Relaxed structures from a DFT study of the fcc Ir(111) / 3.5 S atoms per nm² / fcc Ir(111) junction

They can include metastable forms and reference structures, such as a clean host or a free molecule. Learned potentials proposed many of the starting structures, and made any amorphous part.

The stack (Ir88S2), relaxed in r2SCAN under constraints:
90
Lattice="8.1564 0 0 -4.0782 7.0637 0 0 0 34" pbc="T T F"
Ir 0 1.57 6.5
Ir 2.719 1.57 6.5
Ir 5.438 1.57 6.5
Ir -1.359 3.924 6.5
Ir 1.359 3.924 6.5
Ir 4.078 3.924 6.5
Ir -2.719 6.279 6.5
Ir 0 6.279 6.5
Ir 2.719 6.279 6.5
Ir 1.359 0.785 8.72
Ir 4.078 0.785 8.72
Ir 6.797 0.785 8.72
Ir 0 3.139 8.72
Ir 2.719 3.139 8.72
Ir 5.438 3.139 8.72
Ir -1.359 5.494 8.72
Ir 1.359 5.494 8.72
Ir 4.078 5.494 8.72
Ir -0.002 0.011 10.921
Ir 2.717 0.001 10.913
Ir 5.435 0.001 10.944
Ir -1.362 2.36 10.912
Ir 1.36 2.358 10.921
Ir 4.077 2.355 10.918
Ir -0.001 4.706 10.919
Ir 2.718 4.703 10.914
Ir 5.435 4.709 10.919
Ir -0.001 1.56 13.138
Ir 5.436 1.559 13.143
Ir -2.731 6.282 13.13
Ir -0.003 6.283 13.131
Ir 2.72 6.278 13.131
Ir 2.716 1.569 13.158
Ir -1.362 3.927 13.154
Ir 1.362 3.926 13.156
Ir 4.077 3.922 13.158
Ir 5.45 3.134 15.343
Ir -1.379 5.499 15.328
Ir 1.339 0.77 15.394
Ir 4.077 0.804 15.369
Ir 6.803 0.78 15.378
Ir -0.005 3.092 15.351
Ir 2.718 3.148 15.408
Ir 1.365 5.475 15.368
Ir 4.07 5.501 15.359
S -0.056 5.283 17.266
Ir 2.671 0.025 17.611
Ir -1.298 2.305 17.615
Ir 1.353 2.369 17.622
Ir 4.074 2.357 17.614
Ir 2.722 4.697 17.614
Ir 1.374 7.039 17.615
Ir 4.098 7.023 17.61
S 5.508 4.109 17.958
Ir 0.031 1.561 19.834
Ir 2.727 1.551 19.847
Ir 2.734 6.246 19.822
Ir 5.452 1.528 19.861
Ir -1.326 3.898 19.901
Ir 1.378 3.894 19.873
Ir 4.084 3.92 19.858
Ir -2.701 6.302 19.881
Ir 0.002 6.259 19.888
Ir 1.374 0.771 22.099
Ir 4.096 0.771 22.097
Ir 6.813 0.759 22.08
Ir 0.026 3.11 22.104
Ir 2.733 3.113 22.107
Ir 5.451 3.109 22.107
Ir -1.343 5.465 22.082
Ir 1.373 5.474 22.079
Ir 4.091 5.466 22.08
Ir -1.345 2.329 24.288
Ir 1.374 2.329 24.288
Ir 4.093 2.329 24.288
Ir -2.704 4.684 24.288
Ir 0.015 4.684 24.288
Ir 2.734 4.684 24.288
Ir -4.063 7.038 24.288
Ir -1.345 7.038 24.288
Ir 1.374 7.038 24.288
Ir 0.015 1.544 26.508
Ir 2.734 1.544 26.508
Ir 5.452 1.544 26.508
Ir -1.345 3.899 26.508
Ir 1.374 3.899 26.508
Ir 4.093 3.899 26.508
Ir -2.704 6.253 26.508
Ir 0.015 6.253 26.508
Ir 2.734 6.253 26.508

The stack (Ir88S2), relaxed in r2SCAN under constraints:
90
Lattice="8.1564 0 0 -4.0782 7.0637 0 0 0 34" pbc="T T F"
Ir 0 1.57 6.5
Ir 2.719 1.57 6.5
Ir 5.438 1.57 6.5
Ir -1.359 3.924 6.5
Ir 1.359 3.924 6.5
Ir 4.078 3.924 6.5
Ir -2.719 6.279 6.5
Ir 0 6.279 6.5
Ir 2.719 6.279 6.5
Ir 1.359 0.785 8.72
Ir 4.078 0.785 8.72
Ir 6.797 0.785 8.72
Ir 0 3.139 8.72
Ir 2.719 3.139 8.72
Ir 5.438 3.139 8.72
Ir -1.359 5.494 8.72
Ir 1.359 5.494 8.72
Ir 4.078 5.494 8.72
Ir 2.718 0.005 10.93
Ir 1.362 2.353 10.93
Ir 4.082 2.356 10.909
Ir 6.785 2.352 10.906
Ir -0.004 4.709 10.924
Ir 2.72 4.713 10.909
Ir 5.429 4.706 10.901
Ir 1.354 7.061 10.924
Ir 4.077 7.058 10.91
Ir -0.032 1.568 13.088
Ir 2.675 1.563 13.148
Ir 5.439 1.57 13.142
Ir -1.358 3.932 13.119
Ir 1.363 3.938 13.132
Ir -2.737 6.242 13.131
Ir 4.071 3.926 13.15
Ir -0.009 6.252 13.177
Ir 2.728 6.271 13.175
Ir 6.81 0.701 15.375
Ir 4.106 0.757 15.412
S 1.896 1.144 15.372
Ir 2.716 3.232 15.403
Ir 5.422 3.177 15.361
Ir -1.356 5.498 15.387
Ir 1.342 5.468 15.386
Ir 4.102 5.528 15.388
S -0.527 2.785 15.47
Ir 5.446 0.001 17.633
Ir -1.318 2.368 17.638
Ir 4.081 2.362 17.64
Ir -2.709 4.742 17.598
Ir 2.713 4.725 17.604
Ir 0.02 4.755 17.643
Ir 4.071 7.051 17.647
Ir 2.719 0.001 17.652
Ir 1.397 2.36 17.676
Ir 0 1.575 19.843
Ir -1.358 3.925 19.842
Ir 4.085 3.934 19.845
Ir -2.712 6.283 19.847
Ir 2.73 1.577 19.864
Ir 5.436 1.572 19.863
Ir 1.362 3.934 19.859
Ir 0.007 6.287 19.866
Ir 2.721 6.283 19.861
Ir 1.358 0.79 22.078
Ir 4.071 0.786 22.071
Ir 6.802 0.794 22.087
Ir 0.003 3.146 22.082
Ir 2.723 3.146 22.087
Ir 5.44 3.144 22.08
Ir -1.362 5.493 22.084
Ir 1.366 5.502 22.062
Ir 4.083 5.498 22.083
Ir 0.001 0.005 24.279
Ir 2.72 0.005 24.279
Ir 5.439 0.005 24.279
Ir -1.358 2.359 24.279
Ir 1.36 2.359 24.279
Ir 4.079 2.359 24.279
Ir -2.718 4.714 24.279
Ir 0.001 4.714 24.279
Ir 2.72 4.714 24.279
Ir 0.001 1.575 26.499
Ir 2.72 1.575 26.499
Ir 5.439 1.575 26.499
Ir -1.358 3.929 26.499
Ir 1.36 3.929 26.499
Ir 4.079 3.929 26.499
Ir -2.718 6.284 26.499
Ir 0.001 6.284 26.499
Ir 2.72 6.284 26.499

The stack (Ir87S2), relaxed in r2SCAN under constraints:
89
Lattice="8.1564 0 0 -4.0782 7.0637 0 0 0 34" pbc="T T F"
Ir 0 1.57 6.5
Ir 2.719 1.57 6.5
Ir 5.438 1.57 6.5
Ir -1.359 3.924 6.5
Ir 1.359 3.924 6.5
Ir 4.078 3.924 6.5
Ir -2.719 6.279 6.5
Ir 0 6.279 6.5
Ir 2.719 6.279 6.5
Ir 1.359 0.785 8.72
Ir 4.078 0.785 8.72
Ir 6.797 0.785 8.72
Ir 0 3.139 8.72
Ir 2.719 3.139 8.72
Ir 5.438 3.139 8.72
Ir -1.359 5.494 8.72
Ir 1.359 5.494 8.72
Ir 4.078 5.494 8.72
Ir -0.003 0.007 10.906
Ir 5.447 0.006 10.915
Ir -1.353 2.358 10.944
Ir 1.359 2.359 10.924
Ir 4.088 2.36 10.915
Ir -2.714 4.703 10.906
Ir 0.004 4.707 10.924
Ir 2.727 4.714 10.907
Ir -1.366 7.06 10.905
Ir 2.77 1.557 13.107
Ir 1.391 3.942 13.102
Ir 4.11 3.933 13.143
Ir -2.723 6.276 13.091
Ir 0.014 6.329 13.107
Ir 2.742 6.302 13.143
Ir 0.049 1.607 13.249
Ir 5.457 1.581 13.161
Ir -1.303 3.949 13.249
S 0.974 1.603 15.348
S -0.844 4.751 15.348
Ir 4.061 5.484 15.35
Ir 6.674 0.737 15.35
Ir 2.698 3.123 15.352
Ir 5.334 3.056 15.35
Ir 1.335 5.484 15.352
Ir -1.536 6.962 15.352
Ir 0.047 1.607 17.449
Ir -1.303 3.946 17.449
Ir 5.452 1.578 17.53
Ir 2.767 1.554 17.592
Ir 1.388 3.94 17.592
Ir 4.108 3.93 17.554
Ir -2.724 6.276 17.607
Ir 0.011 6.328 17.592
Ir 2.739 6.301 17.554
Ir -1.355 2.357 19.741
Ir -0.005 0.012 19.783
Ir 5.446 0.002 19.777
Ir 1.359 2.356 19.766
Ir 4.085 2.36 19.777
Ir -2.711 4.699 19.783
Ir 0.001 4.708 19.766
Ir 2.726 4.713 19.78
Ir -1.366 7.059 19.791
Ir 1.359 0.784 22.009
Ir 4.08 0.786 22.008
Ir 6.791 0.781 21.996
Ir -0.004 3.137 21.971
Ir 2.713 3.135 22.01
Ir 5.432 3.136 21.996
Ir -1.36 5.493 22.009
Ir 1.353 5.491 22.01
Ir 4.074 5.491 21.98
Ir 0.002 1.571 24.198
Ir 2.721 1.571 24.198
Ir 5.44 1.571 24.198
Ir -1.357 3.925 24.198
Ir 1.361 3.925 24.198
Ir 4.08 3.925 24.198
Ir -2.717 6.28 24.198
Ir 0.002 6.28 24.198
Ir 2.721 6.28 24.198
Ir 0.002 0.001 26.418
Ir 2.721 0.001 26.418
Ir 5.44 0.001 26.418
Ir -1.357 2.355 26.418
Ir 1.361 2.355 26.418
Ir 4.08 2.355 26.418
Ir -2.717 4.71 26.418
Ir 0.002 4.71 26.418
Ir 2.721 4.71 26.418

The stack (Ir88S2), relaxed in r2SCAN under constraints:
90
Lattice="8.1564 0 0 -4.0782 7.0637 0 0 0 34" pbc="T T F"
Ir 0 1.57 6.5
Ir 2.719 1.57 6.5
Ir 5.438 1.57 6.5
Ir -1.359 3.924 6.5
Ir 1.359 3.924 6.5
Ir 4.078 3.924 6.5
Ir -2.719 6.279 6.5
Ir 0 6.279 6.5
Ir 2.719 6.279 6.5
Ir 1.359 0.785 8.72
Ir 4.078 0.785 8.72
Ir 6.797 0.785 8.72
Ir 0 3.139 8.72
Ir 2.719 3.139 8.72
Ir 5.438 3.139 8.72
Ir -1.359 5.494 8.72
Ir 1.359 5.494 8.72
Ir 4.078 5.494 8.72
Ir 0 0.006 10.907
Ir -1.346 2.357 10.895
Ir 1.363 2.363 10.905
Ir 4.073 2.353 10.926
Ir -2.717 4.708 10.902
Ir 0.003 4.704 10.911
Ir 2.709 4.711 10.909
Ir -1.36 7.06 10.898
Ir 1.352 7.06 10.91
Ir 2.72 1.549 13.112
Ir 0.021 1.579 13.139
Ir 5.445 1.607 13.11
Ir 4.091 3.931 13.138
Ir -0.029 6.265 13.124
Ir -1.371 3.934 13.179
Ir 1.382 3.929 13.186
Ir -2.708 6.272 13.158
Ir 2.733 6.26 13.153
S 5.929 0.339 15.032
Ir -1.345 2.41 15.407
Ir 1.382 2.359 15.405
Ir 0.032 4.728 15.407
Ir 2.728 4.699 15.405
Ir 5.433 4.674 15.399
Ir -1.345 6.992 15.404
Ir 4.086 7.041 15.409
S 3.621 1.997 15.749
Ir 1.35 0.752 17.637
Ir 0.007 3.125 17.629
Ir 2.739 3.133 17.642
Ir -1.33 5.463 17.614
Ir 4.076 5.468 17.599
Ir 4.09 0.746 17.684
Ir 6.802 0.775 17.662
Ir 5.49 3.139 17.661
Ir 1.364 5.462 17.65
Ir 2.722 1.544 19.881
Ir 5.443 1.543 19.857
Ir 0.013 1.55 19.866
Ir -1.345 3.906 19.873
Ir 1.367 3.905 19.879
Ir 4.08 3.904 19.854
Ir 0.008 6.245 19.881
Ir -2.711 6.256 19.853
Ir 2.726 6.258 19.855
Ir 1.367 2.33 22.066
Ir 4.089 2.334 22.092
Ir 6.802 2.33 22.098
Ir 0 4.68 22.09
Ir 2.732 4.691 22.097
Ir 5.443 4.687 22.091
Ir -1.353 7.04 22.098
Ir 1.369 7.041 22.091
Ir 4.086 7.04 22.093
Ir 1.369 0.762 24.29
Ir 4.088 0.762 24.29
Ir 6.807 0.762 24.29
Ir 0.01 3.117 24.29
Ir 2.728 3.117 24.29
Ir 5.447 3.117 24.29
Ir -1.35 5.472 24.29
Ir 1.369 5.472 24.29
Ir 4.088 5.472 24.29
Ir 0.01 1.547 26.51
Ir 2.728 1.547 26.51
Ir 5.447 1.547 26.51
Ir -1.35 3.902 26.51
Ir 1.369 3.902 26.51
Ir 4.088 3.902 26.51
Ir -2.709 6.256 26.51
Ir 0.01 6.256 26.51
Ir 2.728 6.256 26.51

The stack (Ir88S2), relaxed in r2SCAN under constraints:
90
Lattice="8.1564 0 0 -4.0782 7.0637 0 0 0 34" pbc="T T F"
Ir 0 1.57 6.5
Ir 2.719 1.57 6.5
Ir 5.438 1.57 6.5
Ir -1.359 3.924 6.5
Ir 1.359 3.924 6.5
Ir 4.078 3.924 6.5
Ir -2.719 6.279 6.5
Ir 0 6.279 6.5
Ir 2.719 6.279 6.5
Ir 1.359 0.785 8.72
Ir 4.078 0.785 8.72
Ir 6.797 0.785 8.72
Ir 0 3.139 8.72
Ir 2.719 3.139 8.72
Ir 5.438 3.139 8.72
Ir -1.359 5.494 8.72
Ir 1.359 5.494 8.72
Ir 4.078 5.494 8.72
Ir 5.447 0.013 10.918
Ir 8.149 0.009 10.908
Ir -1.348 2.361 10.911
Ir 1.365 2.361 10.932
Ir 4.094 2.356 10.918
Ir 0.009 4.711 10.932
Ir 2.731 4.716 10.915
Ir 5.442 4.698 10.908
Ir -1.369 7.058 10.919
Ir 2.764 1.566 13.132
Ir 1.39 3.942 13.119
Ir 4.096 3.934 13.148
Ir -2.753 6.259 13.061
Ir 0.019 6.319 13.132
Ir 2.736 6.289 13.148
Ir 0.055 1.608 13.191
Ir 5.492 1.601 13.155
Ir -1.298 3.952 13.191
Ir 6.797 0.737 15.402
Ir 4.235 0.875 15.397
S 0.856 1.584 15.404
Ir 2.631 3.084 15.401
Ir 5.396 3.163 15.402
S -0.918 4.657 15.404
Ir 1.268 5.445 15.401
Ir 3.945 5.417 15.397
Ir -1.972 6.709 15.414
Ir 0.051 1.608 17.612
Ir 5.485 1.596 17.645
Ir -1.3 3.948 17.612
Ir 2.76 1.562 17.671
Ir 1.388 3.94 17.679
Ir 4.09 3.932 17.651
Ir 0.014 6.318 17.671
Ir 2.732 6.285 17.651
Ir -2.762 6.253 17.752
Ir 5.445 0.011 19.875
Ir 8.141 0.012 19.889
Ir -1.35 2.36 19.887
Ir 1.363 2.356 19.862
Ir 4.091 2.355 19.875
Ir 0.003 4.711 19.862
Ir 2.724 4.711 19.878
Ir 5.441 4.689 19.889
Ir -1.373 7.056 19.88
Ir 1.353 0.783 22.108
Ir 4.07 0.779 22.109
Ir 6.782 0.78 22.102
Ir 0.006 3.142 22.102
Ir 2.713 3.133 22.107
Ir 5.426 3.128 22.102
Ir -1.364 5.489 22.108
Ir 1.351 5.491 22.107
Ir 4.069 5.488 22.089
Ir -0.002 1.568 24.304
Ir 2.717 1.568 24.304
Ir 5.436 1.568 24.304
Ir -1.361 3.923 24.304
Ir 1.358 3.923 24.304
Ir 4.077 3.923 24.304
Ir -2.72 6.277 24.304
Ir -0.002 6.277 24.304
Ir 2.717 6.277 24.304
Ir 1.358 2.353 26.524
Ir 4.077 2.353 26.524
Ir 6.795 2.353 26.524
Ir -0.002 4.708 26.524
Ir 2.717 4.708 26.524
Ir 5.436 4.708 26.524
Ir -1.361 7.062 26.524
Ir 1.358 7.062 26.524
Ir 4.077 7.062 26.524

The stack (Ir88S2), relaxed in r2SCAN under constraints:
90
Lattice="8.1564 0 0 -4.0782 7.0637 0 0 0 34" pbc="T T F"
Ir 0 1.57 6.5
Ir 2.719 1.57 6.5
Ir 5.438 1.57 6.5
Ir -1.359 3.924 6.5
Ir 1.359 3.924 6.5
Ir 4.078 3.924 6.5
Ir -2.719 6.279 6.5
Ir 0 6.279 6.5
Ir 2.719 6.279 6.5
Ir 1.359 0.785 8.72
Ir 4.078 0.785 8.72
Ir 6.797 0.785 8.72
Ir 0 3.139 8.72
Ir 2.719 3.139 8.72
Ir 5.438 3.139 8.72
Ir -1.359 5.494 8.72
Ir 1.359 5.494 8.72
Ir 4.078 5.494 8.72
Ir 2.712 0 10.922
Ir 5.424 0.004 10.931
Ir 1.355 2.35 10.917
Ir 4.067 2.36 10.917
Ir 6.791 2.352 10.913
Ir -2.718 4.709 10.916
Ir -0.002 4.706 10.916
Ir 2.711 4.709 10.936
Ir 4.075 7.061 10.908
Ir -0.008 1.562 13.142
Ir 5.429 1.567 13.146
Ir -1.363 3.92 13.142
Ir 1.375 3.92 13.142
Ir -2.725 6.278 13.149
Ir 0.006 6.277 13.143
Ir 2.714 6.272 13.127
Ir 2.72 1.568 13.162
Ir 4.081 3.925 13.157
Ir 6.773 0.767 15.315
Ir 0.048 3.142 15.319
Ir -1.316 5.488 15.319
Ir 1.337 0.8 15.384
Ir 4.09 0.781 15.4
Ir 2.748 3.14 15.403
Ir 5.494 3.12 15.378
Ir 1.361 5.485 15.387
Ir 4.111 5.486 15.378
Ir 7.928 0.287 17.614
Ir 1.39 2.373 17.601
S 6.416 2.907 17.612
Ir -0.119 4.606 17.573
Ir 2.69 4.694 17.647
S 4.96 5.431 17.609
Ir -1.424 7.029 17.581
Ir 1.236 6.992 17.628
Ir 4.137 2.356 17.651
Ir 2.639 1.512 19.838
Ir 1.271 3.86 19.828
Ir -0.103 6.201 19.824
Ir 2.63 6.254 19.843
Ir -0.056 1.531 19.912
Ir 5.325 1.48 19.908
Ir -1.458 3.816 19.855
Ir 3.977 3.833 19.911
Ir -2.814 6.198 19.854
Ir 1.284 0.739 22.109
Ir 3.988 0.718 22.095
Ir 6.721 0.739 22.09
Ir -0.076 3.091 22.088
Ir 2.631 3.084 22.096
Ir 5.357 3.092 22.09
Ir -1.447 5.444 22.079
Ir 1.277 5.445 22.075
Ir 3.995 5.445 22.084
Ir 1.276 2.307 24.286
Ir 3.995 2.307 24.286
Ir 6.714 2.307 24.286
Ir -0.083 4.662 24.286
Ir 2.636 4.662 24.286
Ir 5.354 4.662 24.286
Ir -1.443 7.016 24.286
Ir 1.276 7.016 24.286
Ir 3.995 7.016 24.286
Ir -0.083 1.522 26.506
Ir 2.636 1.522 26.506
Ir 5.354 1.522 26.506
Ir -1.443 3.877 26.506
Ir 1.276 3.877 26.506
Ir 3.995 3.877 26.506
Ir -2.802 6.231 26.506
Ir -0.083 6.231 26.506
Ir 2.636 6.231 26.506

The stack (Ir87S2), relaxed in r2SCAN under constraints:
89
Lattice="8.1564 0 0 -4.0782 7.0637 0 0 0 34" pbc="T T F"
Ir 0 1.57 6.5
Ir 2.719 1.57 6.5
Ir 5.438 1.57 6.5
Ir -1.359 3.924 6.5
Ir 1.359 3.924 6.5
Ir 4.078 3.924 6.5
Ir -2.719 6.279 6.5
Ir 0 6.279 6.5
Ir 2.719 6.279 6.5
Ir 1.359 0.785 8.72
Ir 4.078 0.785 8.72
Ir 6.797 0.785 8.72
Ir 0 3.139 8.72
Ir 2.719 3.139 8.72
Ir 5.438 3.139 8.72
Ir -1.359 5.494 8.72
Ir 1.359 5.494 8.72
Ir 4.078 5.494 8.72
Ir 4.071 2.349 10.904
Ir 1.356 2.353 10.9
Ir 6.791 2.351 10.908
Ir -0.023 4.699 10.919
Ir 2.71 4.706 10.904
Ir 5.433 4.706 10.93
Ir -1.38 7.049 10.919
Ir 1.34 7.053 10.917
Ir 4.072 7.06 10.908
Ir 5.438 1.536 13.107
Ir 0.015 1.579 13.092
Ir 2.705 1.565 13.133
Ir 1.348 3.915 13.133
Ir 4.064 3.916 13.09
Ir 0.006 6.283 13.15
Ir 2.69 6.296 13.107
Ir -1.386 3.915 13.251
Ir -2.74 6.26 13.251
Ir 2.87 0.06 15.346
Ir 6.985 0.893 15.339
S 6.293 3.105 15.345
Ir 0.128 4.81 15.346
S 4.476 6.253 15.345
Ir 1.396 2.376 15.353
Ir 4.119 2.375 15.359
Ir 2.757 4.735 15.359
Ir -1.393 3.915 17.439
Ir -2.744 6.255 17.439
Ir 2.719 1.558 17.546
Ir 1.349 3.931 17.546
Ir 0.005 6.282 17.524
Ir 5.448 1.533 17.59
Ir 0.023 1.584 17.597
Ir 4.074 3.922 17.588
Ir 2.692 6.306 17.59
Ir -1.342 5.504 19.735
Ir 1.386 0.786 19.779
Ir 4.09 0.794 19.772
Ir 6.825 0.801 19.786
Ir 2.734 3.148 19.775
Ir 0.014 3.162 19.779
Ir 5.459 3.154 19.761
Ir 1.373 5.5 19.772
Ir 4.101 5.505 19.761
Ir 0.022 0.013 22.004
Ir 2.746 0.016 21.99
Ir 5.457 0.011 22.003
Ir -1.337 2.368 22.004
Ir 1.384 2.369 21.974
Ir 4.106 2.37 22.005
Ir -2.694 4.724 21.966
Ir 0.027 4.725 21.99
Ir 2.746 4.726 22.005
Ir 0.019 1.581 24.193
Ir 2.738 1.581 24.193
Ir 5.457 1.581 24.193
Ir -1.34 3.936 24.193
Ir 1.378 3.936 24.193
Ir 4.097 3.936 24.193
Ir -2.7 6.29 24.193
Ir 0.019 6.29 24.193
Ir 2.738 6.29 24.193
Ir 1.378 0.796 26.413
Ir 4.097 0.796 26.413
Ir 6.816 0.796 26.413
Ir 0.019 3.151 26.413
Ir 2.738 3.151 26.413
Ir 5.457 3.151 26.413
Ir -1.34 5.505 26.413
Ir 1.378 5.505 26.413
Ir 4.097 5.505 26.413

The stack (Ir88S2), relaxed in r2SCAN under constraints:
90
Lattice="8.1564 0 0 -4.0782 7.0637 0 0 0 34" pbc="T T F"
Ir 0 1.57 6.5
Ir 2.719 1.57 6.5
Ir 5.438 1.57 6.5
Ir -1.359 3.924 6.5
Ir 1.359 3.924 6.5
Ir 4.078 3.924 6.5
Ir -2.719 6.279 6.5
Ir 0 6.279 6.5
Ir 2.719 6.279 6.5
Ir 1.359 0.785 8.72
Ir 4.078 0.785 8.72
Ir 6.797 0.785 8.72
Ir 0 3.139 8.72
Ir 2.719 3.139 8.72
Ir 5.438 3.139 8.72
Ir -1.359 5.494 8.72
Ir 1.359 5.494 8.72
Ir 4.078 5.494 8.72
Ir 2.717 0.002 10.925
Ir 5.444 0.01 10.911
Ir 8.15 0.001 10.912
Ir 1.355 2.357 10.926
Ir 4.085 2.372 10.912
Ir 6.792 2.355 10.895
Ir -2.711 4.711 10.926
Ir 0.002 4.713 10.931
Ir 2.724 4.717 10.928
Ir -0.022 1.563 13.097
Ir 2.745 1.608 13.11
Ir 5.441 1.579 13.149
Ir -1.347 3.961 13.141
Ir 0.014 6.323 13.108
Ir 1.371 3.914 13.157
Ir 4.095 3.949 13.163
Ir -2.701 6.338 13.167
Ir 2.724 6.302 13.158
S 1.645 0.138 15.394
Ir 3.93 0.727 15.393
Ir 6.71 0.734 15.392
Ir 0.184 2.831 15.391
Ir 5.406 3.087 15.392
Ir 2.757 3.158 15.392
S -1.037 4.669 15.398
Ir 1.297 5.491 15.392
Ir 4.044 5.502 15.393
Ir 5.44 1.577 17.634
Ir 1.37 3.911 17.627
Ir 4.095 3.946 17.621
Ir -1.349 3.964 17.643
Ir -2.7 6.339 17.612
Ir 2.725 6.301 17.625
Ir -0.021 1.562 17.685
Ir 2.747 1.609 17.674
Ir 0.016 6.321 17.675
Ir 0.004 4.709 19.848
Ir 2.726 4.719 19.846
Ir 2.717 0.004 19.852
Ir 5.442 0.009 19.864
Ir 1.356 2.359 19.852
Ir 4.085 2.371 19.864
Ir 6.794 2.356 19.88
Ir -2.711 4.715 19.852
Ir 4.076 7.059 19.866
Ir 1.359 0.785 22.087
Ir 4.075 0.783 22.092
Ir 6.796 0.77 22.076
Ir 0.001 3.139 22.092
Ir 2.717 3.139 22.09
Ir 5.436 3.134 22.069
Ir -1.355 5.498 22.087
Ir 1.358 5.488 22.086
Ir 4.082 5.484 22.088
Ir 0.003 1.571 24.285
Ir 2.721 1.571 24.285
Ir 5.44 1.571 24.285
Ir -1.357 3.926 24.285
Ir 1.362 3.926 24.285
Ir 4.081 3.926 24.285
Ir -2.716 6.28 24.285
Ir 0.003 6.28 24.285
Ir 2.721 6.28 24.285
Ir 0.003 0.001 26.505
Ir 2.721 0.001 26.505
Ir 5.44 0.001 26.505
Ir -1.357 2.356 26.505
Ir 1.362 2.356 26.505
Ir 4.081 2.356 26.505
Ir -2.716 4.711 26.505
Ir 0.003 4.711 26.505
Ir 2.721 4.711 26.505

The stack (Ir88S2), relaxed in r2SCAN under constraints:
90
Lattice="8.1564 0 0 -4.0782 7.0637 0 0 0 34" pbc="T T F"
Ir 0 1.57 6.5
Ir 2.719 1.57 6.5
Ir 5.438 1.57 6.5
Ir -1.359 3.924 6.5
Ir 1.359 3.924 6.5
Ir 4.078 3.924 6.5
Ir -2.719 6.279 6.5
Ir 0 6.279 6.5
Ir 2.719 6.279 6.5
Ir 1.359 0.785 8.72
Ir 4.078 0.785 8.72
Ir 6.797 0.785 8.72
Ir 0 3.139 8.72
Ir 2.719 3.139 8.72
Ir 5.438 3.139 8.72
Ir -1.359 5.494 8.72
Ir 1.359 5.494 8.72
Ir 4.078 5.494 8.72
Ir 1.357 2.351 10.92
Ir 4.077 2.353 10.923
Ir 6.797 2.351 10.921
Ir -0.002 4.703 10.931
Ir 2.719 4.701 10.926
Ir 5.435 4.701 10.926
Ir 4.076 7.04 10.907
Ir -1.36 7.059 10.921
Ir 1.356 7.058 10.921
Ir -0.002 1.548 13.114
Ir 2.72 1.584 13.149
Ir 5.431 1.584 13.148
Ir -1.362 3.929 13.146
Ir 1.356 3.93 13.146
Ir -2.718 6.28 13.141
Ir -0.003 6.293 13.14
Ir 2.712 6.279 13.142
Ir 4.075 3.935 13.16
Ir -0.003 3.089 15.266
Ir 1.354 0.797 15.36
Ir 4.075 0.836 15.371
Ir 6.796 0.798 15.361
Ir 2.724 3.188 15.421
Ir 5.428 3.186 15.42
Ir -1.346 5.527 15.355
Ir 1.336 5.524 15.356
Ir 4.076 5.529 15.35
Ir -0.003 1.417 17.624
Ir 2.673 1.549 17.631
Ir 5.474 1.551 17.631
S 2.297 3.891 17.623
S 5.856 3.89 17.622
Ir -0.001 4.004 17.608
Ir -2.716 6.167 17.639
Ir 2.71 6.17 17.638
Ir -0.002 6.463 17.641
Ir 2.72 3.209 19.838
Ir 5.427 3.207 19.837
Ir 1.353 0.807 19.869
Ir 6.795 0.807 19.87
Ir 4.074 0.854 19.867
Ir -1.337 5.532 19.896
Ir 1.328 5.533 19.896
Ir 4.074 5.528 19.905
Ir -0.005 3.107 19.967
Ir -0.005 0.016 22.11
Ir 2.719 0.017 22.109
Ir 5.428 0.018 22.109
Ir 1.367 2.355 22.117
Ir 4.072 2.367 22.117
Ir 6.78 2.355 22.118
Ir -0.006 4.703 22.11
Ir 2.717 4.718 22.096
Ir 5.43 4.719 22.096
Ir -0.006 1.57 24.306
Ir 2.712 1.57 24.306
Ir 5.431 1.57 24.306
Ir -1.366 3.924 24.306
Ir 1.353 3.924 24.306
Ir 4.072 3.924 24.306
Ir -2.725 6.279 24.306
Ir -0.006 6.279 24.306
Ir 2.712 6.279 24.306
Ir 1.353 0.785 26.526
Ir 4.072 0.785 26.526
Ir 6.791 0.785 26.526
Ir -0.006 3.139 26.526
Ir 2.712 3.139 26.526
Ir 5.431 3.139 26.526
Ir -1.366 5.494 26.526
Ir 1.353 5.494 26.526
Ir 4.072 5.494 26.526
